Crystal record: Sc2Fe2Zn (Immm)

Sc2Fe2Zn was derived from Sc2Co2Zn (Immm; itself a constructed crystal) by replacing Co by Fe.

Method
r2SCAN: meta-GGA DFT (VASP), gave the structure
PBEsol: plane-wave DFT (VASP), relaxed for itself
PBEsol+SOC: plane-wave DFT (VASP), at the r2SCAN geometry
PET-OMat-S: machine-learned potential, relaxed for itself

Computing times, on virtual CPUs of a shared AMD EPYC server
Method | k-points | One run
r2SCAN (VASP) | 11×11×11 | 7.1 min on 16 CPUs
PBEsol (VASP) | 11×11×11 | 3.4 min on 8 CPUs
PBEsol+SOC (VASP) | 11×11×11 | 6 min on 16 CPUs
PET-OMat-S | n/a | under 1 s on 1 CPU
One run is the wall time to compute the 5-atom cell from scratch, at fixed geometry with those k-points, plus any analysis of its bands, orbitals and charges, which differs between methods.

r2SCAN tends to overstate a metal's moments. The density of states is a broadened average over interpolated bands, and can be 20% or more from the value at the Fermi level itself. The spins were started parallel, and another order may lie lower.

Structure
The crystal is orthorhombic, Immm (No. 71), with a = 4.045 Å, b = 5.200 Å, c = 7.901 Å. Its sites are Sc 4i (0, 0, 0.298); Fe 4g (0, 0.280, 0); Zn 2b (1/2, 0, 0).

Stability
At 0 K, PET-OMat-S finds no imaginary vibration in a supercell of 40 atoms.

Properties
Property | r2SCAN | PBEsol | PBEsol+SOC | PET-OMat-S
Formation energy (eV/atom) | −0.038 | −0.173 | n/a | −0.162
Spin moment per atom (μB) | 0.58 | 0.27 | 0.37 | n/a
Volume per atom (Å³) | 16.62 | 15.32 | n/a | 16.01
Bulk modulus (GPa) | n/a | n/a | n/a | 93
Density of states at E_F (states/eV per atom) | 0.83 | 0.83 | 1.03 | n/a

It has no band gap in r2SCAN, and the states at the Fermi level are mainly Fe d and Sc d.